Relaxed structures from a DFT study of a C vacancy near the interface of SiO2 on the polar faces of 4H-SiC

They can include metastable forms and reference structures, such as a clean host or a free molecule. Learned potentials proposed many of the starting structures, and made any amorphous part.

A periodic cell (C90H8O63Si120, charge +4), relaxed in r2SCAN:
281
Lattice="11.0972 0 0 -0.4268 11.089 0 -0.8096 0.6209 25.9901" pbc="T T T"
C 4.067 4.626 0.422
C 4.923 1.644 0.63
C 0.944 5.293 0.645
C 3.171 7.632 0.567
C 10.845 0.117 0.742
C 7.95 1.047 0.718
C 1.876 2.381 0.733
Si 2.743 5.858 0.655
C 6.158 6.869 0.662
C 8.275 9.03 0.683
C 2.315 10.557 0.73
C 10.001 3.059 0.766
C 7.016 3.898 0.763
C 9.183 6.067 0.791
C 0.177 8.294 0.774
C 5.293 9.816 0.766
Si 3.61 2.894 1.187
Si 7.029 10.325 1.24
Si 1.449 0.656 1.35
Si 6.585 2.18 1.329
Si 0.596 3.572 1.343
Si 5.733 5.15 1.25
Si 7.856 7.329 1.32
Si 4.887 8.081 1.292
Si 1.881 8.821 1.297
Si 9.975 9.509 1.349
Si 4.026 11.049 1.335
Si 8.727 4.321 1.364
Si -0.227 6.594 1.388
Si 9.626 1.369 1.469
C 3.611 2.941 3.135
C 1.468 0.668 3.241
C 6.586 2.16 3.222
C 0.623 3.634 3.236
C 8.722 4.364 3.244
C 5.681 5.121 3.166
C 7.876 7.318 3.213
C 4.852 8.065 3.19
C 1.922 8.783 3.202
C 10.001 9.522 3.24
C 7.026 10.314 3.173
C 4.029 11.051 3.223
C 9.599 1.397 3.312
C -0.186 6.556 3.256
Si 6.168 0.436 3.846
Si 3.173 1.182 3.846
Si 5.307 3.39 3.832
Si 7.431 5.606 3.841
Si 6.598 8.578 3.821
Si 0.204 1.89 3.907
Si 8.291 2.637 3.875
Si 2.315 4.063 3.881
Si 10.43 4.847 3.88
Si 4.499 6.372 3.882
Si 1.464 7.116 3.908
Si 9.585 7.812 3.87
Si 3.606 9.324 3.853
Si 0.61 10.027 3.866
Si 8.721 10.756 3.882
C 6.168 0.421 5.743
C 3.182 1.182 5.749
C 5.308 3.386 5.734
C 7.433 5.599 5.734
C 4.45 6.35 5.745
C 6.586 8.569 5.722
C 3.605 9.311 5.748
C 0.198 1.904 5.784
C 8.293 2.636 5.76
C 2.338 4.131 5.75
C 10.437 4.855 5.76
C 1.491 7.08 5.765
C 9.585 7.808 5.755
C 0.623 10.033 5.762
C 8.724 10.758 5.768
Si 1.48 0.675 6.398
Si 9.574 1.4 6.38
Si 6.586 2.138 6.372
Si 3.622 2.888 6.395
Si 0.617 3.631 6.389
Si 8.719 4.362 6.365
Si 5.734 5.104 6.367
Si 2.759 5.851 6.405
Si -0.233 6.578 6.377
Si 7.861 7.332 6.354
Si 4.885 8.089 6.376
Si 1.911 8.819 6.396
Si 10.01 9.536 6.391
Si 7.015 10.284 6.387
Si 4.039 11.035 6.385
C 8.726 4.364 8.248
C 5.723 5.116 8.246
C -0.214 6.587 8.25
C 7.86 7.338 8.232
C 1.478 0.676 8.289
C 9.575 1.397 8.26
C 6.579 2.131 8.259
C 3.611 2.891 8.289
C 0.64 3.635 8.268
C 2.757 5.848 8.289
C 4.884 8.071 8.266
C 1.907 8.804 8.282
C 10.01 9.541 8.278
C 7.012 10.285 8.282
C 4.033 11.027 8.284
Si 6.99 3.858 8.842
Si 9.16 6.12 8.831
Si 7.874 0.919 8.922
Si 4.885 1.652 8.948
Si 1.91 2.402 8.934
Si 10.032 3.112 8.862
Si 4.035 4.61 8.93
Si 1.052 5.351 8.925
Si 6.165 6.836 8.892
Si 3.19 7.573 8.928
Si 0.199 8.307 8.908
Si 8.298 9.05 8.905
Si 5.311 9.79 8.927
Si 2.334 10.529 8.922
Si -0.662 11.269 8.914
C 10.051 3.097 10.735
C 6.979 3.852 10.694
C 9.159 6.128 10.68
C 7.877 0.927 10.833
C 1.906 2.417 10.838
C 4.035 4.615 10.833
C 1.05 5.349 10.831
C 6.163 6.836 10.787
C 3.191 7.574 10.83
C 0.191 8.301 10.796
C 8.293 9.05 10.8
C 5.308 9.79 10.83
C 2.325 10.53 10.808
C -0.67 11.282 10.805
C 4.878 1.656 10.875
Si 8.707 4.38 11.117
Si 1.466 0.687 11.432
Si 5.761 5.106 11.408
Si -0.266 6.571 11.422
Si 7.871 7.313 11.407
Si 1.888 8.81 11.443
Si 10.005 9.553 11.419
Si 9.578 1.431 11.488
Si 6.6 2.171 11.476
Si 3.597 2.912 11.528
Si 0.6 3.634 11.489
Si 2.758 5.855 11.482
Si 4.895 8.071 11.487
Si 7.014 10.289 11.462
Si 4.015 11.007 11.502
C 8.769 4.31 12.842
C 1.483 0.676 13.28
C 5.831 5.072 13.279
C -0.28 6.531 13.317
C 7.911 7.26 13.294
C 1.88 8.794 13.308
C 10.021 9.554 13.281
C 7.026 10.274 13.342
C 6.625 2.172 13.4
C 0.575 3.623 13.425
C 2.792 5.859 13.379
C 4.928 8.051 13.417
C 4.022 10.974 13.412
C 9.591 1.444 13.451
C 3.59 2.921 13.478
Si 7.633 5.443 13.835
Si 8.351 2.877 13.926
Si 10.199 4.799 13.892
Si 1.419 7.079 13.938
Si 9.595 7.819 13.887
Si 0.615 10.052 13.925
Si 6.165 0.427 14.005
Si 3.164 1.151 14
Si 0.23 1.877 14.039
Si 5.349 3.415 14.005
Si 4.556 6.302 13.963
Si 6.661 8.53 14.002
Si 8.727 10.776 13.975
Si 2.245 4.202 14.087
Si 3.552 9.217 14.075
C 8.707 4.421 15.167
H 1.251 7.152 15.382
O 9.538 7.947 15.507
O 6.047 0.42 15.604
O 2.963 1.022 15.618
O 5.528 3.631 15.619
O 4.812 6.157 15.572
O 6.996 8.556 15.617
O 0.669 10.222 15.557
O 8.735 10.514 15.592
O 0.448 1.67 15.679
O 1.972 4.489 15.68
O 3.32 8.924 15.668
Si 8.489 9.006 16.185
Si 1.538 0.547 16.271
H 8.677 4.468 16.254
Si 5.188 4.912 16.57
Si 2.386 5.127 17.136
O 2.436 6.741 17.104
Si 6.236 0.726 17.18
H 10.45 1.819 17.194
Si 3.083 8.234 17.152
O 7.467 1.763 17.297
O 3.867 4.554 17.415
O 6.275 5.282 17.688
O 8.762 8.955 17.741
O 4.901 1.427 17.777
O 4.557 8.157 17.784
O 6.106 10.373 17.864
O 1.231 11.507 17.859
O 10.017 1.506 17.996
O 2.096 9.109 18.079
O 1.482 4.552 18.34
Si 8.601 2.145 18.394
O 8.724 3.769 18.492
Si 5.589 9.043 18.649
O 8.958 6.469 18.695
Si 8.396 7.966 18.973
Si 1.476 10.317 18.971
O 6.784 8.043 19.067
Si 4.566 2.197 19.174
O 3.001 2.58 19.276
Si 5.897 5.026 19.294
O 5.498 3.469 19.424
Si 8.716 5.062 19.477
O 0.05 10.005 19.644
Si 1.881 3.665 19.657
O 8.122 1.454 19.778
H 4.843 5.917 19.769
O 4.84 9.541 19.972
O 0.538 2.951 20.214
O 7.253 5.21 20.156
O 2.493 10.651 20.203
O 4.963 1.149 20.331
O 9.057 8.558 20.309
O 9.828 4.849 20.624
Si 4.051 10.743 20.681
Si 10.083 9.694 20.817
O 2.434 4.634 20.868
Si 8.654 1.161 21.27
Si -0.516 3.577 21.286
O 9.237 10.982 21.305
O 9.508 2.467 21.732
O 1.057 6.701 21.743
Si 1.636 5.237 22.14
O -0.213 9.054 22.085
O 7.348 0.916 22.224
O 4.522 10.616 22.232
O 0.4 4.218 22.496
Si 0.189 7.646 22.72
Si 5.62 11.49 23.05
O 9.955 6.815 23.175
O 2.54 5.499 23.48
O 5.205 1.514 23.84
O 1.149 7.902 24.04
O 8.763 4.475 24.081
O 4.192 3.689 24.186
O 3.955 8.2 24.232
O 9.755 2.053 24.311
O 5.119 6.007 24.259
O 6.713 8.241 24.256
O 2.392 10.158 24.284
O 8.719 10.38 24.32
O 6.155 10.642 24.318
O -0.006 11.257 24.311
O 2.6 1.632 24.368
Si 9.549 5.878 24.408
Si 3.742 5.164 24.488
Si 4.082 2.198 24.722
Si 2.458 8.606 24.664
Si 5.346 7.53 24.768
Si 7.329 9.674 24.808
Si 1.49 11.351 24.865
Si 9.625 11.642 24.854
Si 8.769 3.132 25.014
O -0.135 5.584 25.227
O 7.421 2.152 25.317
O 8.578 6.793 25.344
H 0.978 3.006 25.627
H 6.242 4.501 25.658
H -0.661 8.878 25.667
H 4.461 10.452 25.662

A periodic cell (C90H8O63Si120, charge +4), relaxed in r2SCAN:
281
Lattice="11.0972 0 0 -0.4268 11.089 0 -0.8096 0.6209 25.9901" pbc="T T T"
Si 0.588 3.623 0.423
C 1.909 2.314 0.518
C 4.046 4.589 0.476
C 4.92 1.592 0.621
C 9.952 2.993 0.633
C 10.842 0.06 0.707
C 7.918 0.985 0.724
C 6.157 6.822 0.692
C 3.098 7.495 0.677
C 8.265 8.989 0.679
C 2.299 10.499 0.724
C 7.015 3.859 0.779
C 9.232 6.001 0.784
C 0.185 8.168 0.824
C 5.264 9.752 0.763
Si 2.726 5.707 1.106
Si 3.604 2.858 1.16
Si 7.007 10.278 1.243
Si 1.443 0.648 1.277
Si 6.575 2.144 1.335
Si 8.746 4.278 1.341
Si 5.735 5.11 1.28
Si 7.872 7.287 1.318
Si 4.859 8.021 1.317
Si 1.867 8.774 1.334
Si 9.973 9.451 1.341
Si 4.012 11.006 1.326
Si 9.629 1.341 1.408
Si -0.209 6.48 1.554
C 1.025 4.935 1.654
C 3.615 2.965 3.119
C 0.774 4.082 3.105
C 1.474 0.748 3.176
C 6.594 2.174 3.224
C 8.757 4.396 3.233
C 5.71 5.129 3.188
C 7.866 7.345 3.218
C 4.837 8.071 3.211
C 1.899 8.842 3.232
C 9.986 9.581 3.235
C 7.023 10.333 3.171
C 4.024 11.065 3.217
C 9.62 1.467 3.256
C -0.277 6.695 3.379
Si 6.166 0.456 3.841
Si 3.181 1.226 3.824
Si 0.239 2.027 3.767
Si 5.321 3.404 3.828
Si 7.445 5.628 3.842
Si 6.582 8.596 3.824
Si 8.304 2.68 3.857
Si 2.428 4.208 3.896
Si 10.429 4.966 3.92
Si 4.479 6.361 3.885
Si 9.528 7.907 3.918
Si 3.602 9.349 3.865
Si 0.587 10.113 3.855
Si 8.726 10.82 3.859
Si 1.357 7.259 3.988
C 6.17 0.458 5.739
C 3.19 1.226 5.732
C 0.219 2.003 5.693
C 8.298 2.683 5.744
C 5.316 3.42 5.733
C 7.442 5.64 5.739
C 6.586 8.61 5.726
C 8.728 10.822 5.75
C 2.369 4.181 5.763
C 10.44 4.907 5.784
C 4.455 6.388 5.757
C 1.485 7.137 5.804
C 9.566 7.879 5.792
C 3.606 9.351 5.757
C 0.618 10.1 5.753
Si 9.592 1.466 6.341
Si 1.483 0.747 6.362
Si 6.593 2.176 6.364
Si 3.634 2.929 6.398
Si 0.638 3.694 6.378
Si 8.721 4.404 6.371
Si 5.74 5.142 6.368
Si 2.771 5.899 6.423
Si -0.249 6.636 6.4
Si 7.853 7.377 6.37
Si 4.888 8.127 6.38
Si 1.911 8.886 6.409
Si 10.005 9.603 6.398
Si 7.021 10.33 6.379
Si 4.042 11.078 6.381
C 9.593 1.45 8.233
C 5.729 5.157 8.249
C 7.857 7.38 8.244
C 1.477 0.735 8.266
C 6.588 2.173 8.253
C 3.622 2.932 8.292
C 0.65 3.682 8.261
C 8.73 4.406 8.252
C 2.761 5.896 8.3
C -0.216 6.636 8.265
C 4.888 8.115 8.27
C 1.906 8.857 8.288
C 10.013 9.596 8.281
C 7.02 10.33 8.276
C 4.037 11.073 8.28
Si 6.995 3.899 8.843
Si 9.159 6.163 8.838
Si -0.228 0.234 8.906
Si 7.888 0.964 8.908
Si 4.894 1.695 8.947
Si 1.918 2.45 8.93
Si 10.042 3.158 8.856
Si 4.04 4.652 8.933
Si 1.056 5.398 8.929
Si 6.165 6.877 8.898
Si 3.194 7.622 8.932
Si 0.199 8.358 8.913
Si 8.301 9.095 8.906
Si 5.316 9.834 8.924
Si 2.335 10.583 8.915
C 10.059 3.137 10.731
C 6.984 3.891 10.695
C 9.162 6.167 10.685
C 7.888 0.968 10.824
C 1.912 2.458 10.835
C 4.04 4.655 10.836
C 1.055 5.39 10.833
C 6.165 6.875 10.791
C 3.195 7.618 10.832
C 0.194 8.344 10.799
C 8.299 9.091 10.799
C 5.313 9.831 10.827
C 2.328 10.576 10.803
C -0.664 11.327 10.8
C 4.886 1.695 10.873
Si 8.712 4.419 11.117
Si 1.47 0.73 11.432
Si 5.766 5.144 11.41
Si -0.261 6.612 11.423
Si 7.874 7.353 11.407
Si 1.892 8.854 11.441
Si 10.009 9.597 11.418
Si 9.585 1.472 11.487
Si 6.608 2.209 11.474
Si 3.604 2.949 11.528
Si 0.606 3.673 11.489
Si 2.764 5.896 11.483
Si 4.9 8.113 11.488
Si 7.021 10.33 11.458
Si 4.019 11.048 11.499
C 8.777 4.343 12.842
C 1.488 0.713 13.28
C 5.839 5.106 13.28
C -0.274 6.567 13.315
C 7.917 7.295 13.292
C 1.887 8.832 13.307
C 10.026 9.593 13.279
C 7.034 10.31 13.338
C 6.633 2.205 13.4
C 0.582 3.659 13.425
C 2.799 5.896 13.38
C 4.935 8.088 13.416
C 4.026 11.01 13.408
C 9.598 1.479 13.453
C 3.597 2.954 13.479
Si 7.64 5.48 13.835
Si 8.357 2.912 13.928
Si 10.207 4.836 13.893
Si 1.424 7.116 13.938
Si 9.602 7.856 13.883
Si 0.62 10.088 13.923
Si 6.169 0.458 13.998
Si 3.169 1.184 14.006
Si 0.237 1.913 14.044
Si 5.356 3.449 14.005
Si 4.564 6.338 13.964
Si 6.668 8.566 14
Si 8.732 10.81 13.978
Si 2.254 4.237 14.084
Si 3.558 9.253 14.075
C 8.713 4.458 15.167
H 1.255 7.19 15.381
O 9.547 7.979 15.501
O 6.045 0.43 15.595
O 2.965 1.046 15.624
O 5.538 3.662 15.618
O 4.828 6.19 15.572
O 7.005 8.583 15.614
O 0.67 10.25 15.555
O 8.738 10.541 15.595
O 0.457 1.7 15.682
O 1.985 4.513 15.676
O 3.331 8.954 15.668
Si 8.496 9.031 16.186
Si 1.54 0.57 16.279
H 8.682 4.504 16.254
Si 5.203 4.944 16.569
Si 2.399 5.152 17.131
O 2.442 6.765 17.091
Si 3.092 8.254 17.148
Si 6.251 0.715 17.172
H 10.47 1.843 17.202
O 7.475 1.759 17.282
O 3.882 4.588 17.413
O 6.293 5.306 17.686
O 8.774 8.955 17.741
O 4.915 1.394 17.788
O 4.564 8.166 17.784
O 6.141 10.359 17.837
O 1.217 11.51 17.868
O 10.023 1.489 17.98
O 2.103 9.123 18.075
O 1.498 4.571 18.33
Si 8.607 2.123 18.385
O 8.727 3.747 18.487
Si 5.61 9.045 18.64
O 8.968 6.451 18.671
Si 8.409 7.948 18.96
Si 1.48 10.318 18.979
O 6.796 8.034 19.058
Si 4.591 2.193 19.171
O 3.03 2.592 19.243
Si 5.92 5.024 19.291
O 5.537 3.46 19.39
Si 8.735 5.047 19.464
Si 1.906 3.667 19.634
O 0.078 9.973 19.687
O 8.132 1.402 19.756
H 4.861 5.9 19.781
O 4.87 9.569 19.958
O 0.565 2.926 20.155
O 7.276 5.205 20.153
O 2.509 10.662 20.195
O 9.074 8.518 20.303
O 4.969 1.165 20.353
O 9.856 4.821 20.597
Si 4.063 10.751 20.679
Si -1 9.641 20.843
O 2.451 4.626 20.855
Si 8.671 1.118 21.249
Si -0.488 3.535 21.236
O 9.248 10.935 21.313
O 9.535 2.427 21.679
O 1.026 6.654 21.749
Si 1.641 5.201 22.135
O -0.251 8.975 22.131
O 7.369 0.881 22.209
O 4.52 10.601 22.233
O 0.429 4.144 22.452
Si 0.123 7.544 22.747
Si 5.633 11.473 23.034
O 9.883 6.686 23.131
O 2.528 5.49 23.477
O 5.245 1.551 23.776
O 8.495 4.387 23.994
O 1.025 7.726 24.121
O 4.046 3.637 24.218
O 2.682 1.432 24.314
O 9.596 1.963 24.257
Si 9.454 5.698 24.316
O 5.107 5.918 24.305
O 3.864 8.05 24.313
O 6.664 8.181 24.282
O 2.273 9.945 24.326
O 8.712 10.289 24.312
O 6.146 10.606 24.302
O -0.024 11.272 24.285
Si 3.685 5.136 24.532
Si 4.093 2.129 24.703
Si 5.305 7.451 24.804
Si 2.348 8.402 24.755
Si 7.303 9.619 24.804
Si 9.588 11.585 24.819
Si 8.575 3.041 24.922
Si 1.475 11.224 24.852
O -0.279 5.104 25.011
O 7.271 2.071 25.307
O 8.666 6.708 25.348
H 1.29 2.705 25.448
H 6.225 4.485 25.673
H -0.654 8.718 25.72
H 4.432 10.381 25.658

A periodic cell (C90H8O63Si120, charge +2), relaxed in HSE06:
281
Lattice="11.0972 0 0 -0.4268 11.089 0 -0.8096 0.6209 25.9901" pbc="T T T"
C 4.065 4.624 0.448
C 4.929 1.64 0.65
C 3.168 7.629 0.594
C 7.956 1.052 0.736
C 0.944 5.291 0.673
Si 2.744 5.854 0.735
C 6.155 6.867 0.687
C 8.271 9.034 0.701
C 10.847 0.117 0.769
C 1.879 2.378 0.756
C 10.005 3.058 0.794
C 7.019 3.896 0.784
C 9.184 6.067 0.802
C 0.177 8.293 0.797
C 5.297 9.817 0.783
C 2.317 10.557 0.757
Si 3.615 2.889 1.215
Si 5.734 5.146 1.277
Si 7.857 7.328 1.341
Si 4.887 8.083 1.318
Si 1.88 8.821 1.328
Si 7.032 10.33 1.27
Si 1.452 0.655 1.38
Si 6.591 2.179 1.358
Si 0.6 3.57 1.375
Si 8.729 4.322 1.39
Si -0.229 6.592 1.417
Si 9.974 9.507 1.374
Si 4.03 11.047 1.361
Si 9.628 1.367 1.499
C 3.616 2.937 3.148
C 6.587 2.159 3.239
C 5.684 5.119 3.181
C 7.877 7.318 3.225
C 4.854 8.066 3.205
C 1.923 8.783 3.219
C 7.028 10.314 3.188
C 4.032 11.048 3.238
C 1.47 0.666 3.258
C 9.601 1.394 3.332
C 0.625 3.63 3.254
C 8.724 4.363 3.26
C -0.189 6.555 3.274
C 10.001 9.52 3.255
Si 6.6 8.578 3.841
Si 6.171 0.434 3.87
Si 3.177 1.178 3.868
Si 0.205 1.887 3.93
Si 8.294 2.635 3.898
Si 5.31 3.388 3.856
Si 2.317 4.047 3.9
Si 10.432 4.844 3.903
Si 7.435 5.604 3.862
Si 4.513 6.374 3.901
Si 1.454 7.123 3.928
Si 9.583 7.811 3.892
Si 3.608 9.323 3.877
Si 0.61 10.026 3.889
Si 8.723 10.753 3.905
C 5.31 3.384 5.743
C 7.434 5.598 5.741
C 4.449 6.348 5.749
C 6.586 8.568 5.729
C 6.169 0.42 5.752
C 3.183 1.181 5.757
C 0.2 1.902 5.792
C 8.295 2.634 5.768
C 2.341 4.13 5.752
C 10.439 4.852 5.768
C 1.493 7.077 5.77
C 9.585 7.805 5.763
C 3.606 9.31 5.758
C 0.623 10.03 5.771
C 8.724 10.755 5.776
Si 1.481 0.673 6.415
Si 9.574 1.395 6.395
Si 6.587 2.137 6.389
Si 3.625 2.887 6.412
Si 0.621 3.628 6.403
Si 8.72 4.36 6.383
Si 5.736 5.102 6.383
Si 2.76 5.848 6.42
Si -0.233 6.575 6.393
Si 7.861 7.33 6.371
Si 4.887 8.088 6.394
Si 1.912 8.818 6.414
Si 10.009 9.533 6.409
Si 7.015 10.283 6.405
Si 4.04 11.034 6.403
C 8.729 4.361 8.246
C 5.724 5.116 8.247
C -0.212 6.585 8.249
C 7.861 7.337 8.233
C 1.479 0.674 8.29
C 9.576 1.394 8.255
C 6.58 2.129 8.259
C 3.613 2.89 8.289
C 0.644 3.632 8.261
C 2.758 5.845 8.288
C 4.886 8.069 8.268
C 1.908 8.802 8.284
C 10.011 9.538 8.279
C 7.013 10.283 8.284
C 4.034 11.026 8.286
Si 6.992 3.859 8.847
Si 9.159 6.118 8.835
Si 7.874 0.921 8.926
Si 1.908 2.403 8.938
Si 10.036 3.107 8.86
Si 4.035 4.61 8.936
Si 1.049 5.349 8.929
Si 6.165 6.836 8.901
Si 3.189 7.573 8.934
Si 0.196 8.306 8.914
Si 8.296 9.05 8.912
Si 5.309 9.791 8.935
Si 2.332 10.53 8.928
Si -0.666 11.27 8.917
Si 4.884 1.654 8.955
C 10.052 3.096 10.709
C 6.982 3.85 10.686
C 9.161 6.124 10.672
C 7.878 0.926 10.825
C 1.907 2.413 10.83
C 4.038 4.612 10.826
C 1.051 5.345 10.822
C 6.165 6.833 10.785
C 3.193 7.571 10.823
C 0.193 8.297 10.791
C 8.295 9.048 10.795
C 5.309 9.787 10.826
C 2.327 10.528 10.804
C -0.669 11.277 10.797
C 4.88 1.653 10.869
Si 8.732 4.357 11.1
Si 1.47 0.678 11.415
Si 5.772 5.096 11.398
Si -0.259 6.564 11.407
Si 7.882 7.302 11.397
Si 1.896 8.802 11.428
Si 10.013 9.546 11.403
Si 7.02 10.283 11.448
Si 9.586 1.428 11.464
Si 6.606 2.167 11.461
Si 3.6 2.903 11.511
Si 0.602 3.623 11.467
Si 2.764 5.846 11.465
Si 4.902 8.063 11.476
Si 4.021 11.001 11.49
C 8.739 4.339 12.819
C 1.475 0.679 13.264
C 5.818 5.082 13.269
C -0.286 6.532 13.298
C 7.901 7.269 13.283
C 1.877 8.797 13.293
C 10.016 9.559 13.263
C 7.02 10.281 13.328
C 9.582 1.454 13.429
C 6.621 2.179 13.382
C 0.563 3.627 13.408
C 2.784 5.861 13.358
C 4.92 8.056 13.406
C 4.019 10.98 13.403
C 3.582 2.923 13.46
Si 10.193 4.793 13.85
Si 7.639 5.437 13.797
Si 9.596 7.816 13.85
Si 8.355 2.882 13.88
Si 4.556 6.299 13.928
Si 1.421 7.073 13.899
Si 0.617 10.047 13.887
Si 8.729 10.775 13.934
Si 6.168 0.43 13.97
Si 3.161 1.148 13.965
Si 0.224 1.874 13.997
Si 5.348 3.416 13.965
Si 2.245 4.198 14.044
Si 6.666 8.527 13.966
Si 3.555 9.215 14.039
C 8.72 4.408 15.135
H 1.26 7.144 15.346
O 9.541 7.946 15.476
O 0.67 10.216 15.526
O 6.057 0.442 15.581
O 2.952 1.03 15.59
O 5.51 3.629 15.59
O 4.794 6.159 15.551
O 6.996 8.562 15.59
O 3.323 8.932 15.649
O 8.737 10.513 15.559
O 0.427 1.658 15.651
O 1.986 4.485 15.652
Si 8.491 9.004 16.13
Si 1.529 0.545 16.219
H 8.703 4.448 16.219
Si 5.18 4.911 16.523
Si 6.221 0.743 17.147
H 10.403 1.763 17.096
Si 2.393 5.133 17.091
O 2.435 6.747 17.086
Si 3.073 8.24 17.112
O 7.451 1.77 17.316
O 3.87 4.567 17.401
O 6.263 5.271 17.657
O 8.755 8.946 17.696
O 4.89 1.451 17.754
O 4.53 8.181 17.791
O 1.222 11.494 17.817
O 6.071 10.398 17.857
O 10.017 1.543 17.953
O 2.077 9.094 18.058
O 1.495 4.577 18.316
Si 8.604 2.155 18.376
O 8.711 3.776 18.504
Si 5.577 9.062 18.631
O 8.946 6.476 18.706
Si 8.387 7.981 18.933
Si 1.476 10.317 18.928
O 6.778 8.067 19.043
Si 4.55 2.212 19.145
O 2.985 2.591 19.269
Si 5.869 5.035 19.251
O 5.469 3.484 19.424
Si 8.686 5.07 19.476
Si 1.878 3.692 19.627
H 4.824 5.936 19.726
O 0.066 10.019 19.65
O 8.167 1.462 19.776
O 4.863 9.553 19.982
O 7.216 5.223 20.133
O 0.527 2.995 20.186
O 2.504 10.65 20.157
O 4.951 1.163 20.301
O 9.051 8.582 20.267
O 9.778 4.846 20.644
Si 4.053 10.758 20.653
Si 10.086 9.691 20.799
O 2.431 4.646 20.855
Si 8.673 1.16 21.266
Si -0.522 3.588 21.274
O 9.242 10.971 21.312
O 9.54 2.452 21.742
O 1.065 6.698 21.759
Si 1.645 5.231 22.137
O -0.233 9.026 22.07
O 7.354 0.927 22.21
O 4.514 10.657 22.214
O 0.404 4.219 22.479
Si 0.191 7.639 22.731
Si 5.624 11.506 23.038
O 9.97 6.801 23.206
O 2.544 5.476 23.483
O 5.219 1.526 23.85
O 1.152 7.91 24.042
O 8.778 4.47 24.118
O 4.191 3.689 24.219
O 9.752 2.049 24.341
O 5.104 6.01 24.285
O 3.946 8.198 24.263
O 6.701 8.244 24.291
O 2.383 10.151 24.318
O 6.161 10.641 24.293
O -0.004 11.267 24.343
O 2.617 1.619 24.391
Si 9.56 5.875 24.445
O 8.719 10.384 24.355
Si 3.731 5.161 24.517
Si 4.094 2.194 24.745
Si 2.45 8.6 24.698
Si 5.336 7.53 24.801
Si 7.321 9.683 24.829
Si 1.493 11.349 24.899
Si 9.627 11.643 24.889
Si 8.775 3.128 25.052
O -0.13 5.6 25.269
O 7.43 2.153 25.355
O 8.579 6.784 25.368
H 0.982 3.001 25.653
H 6.243 4.499 25.679
H -0.659 8.878 25.692
H 4.469 10.453 25.68
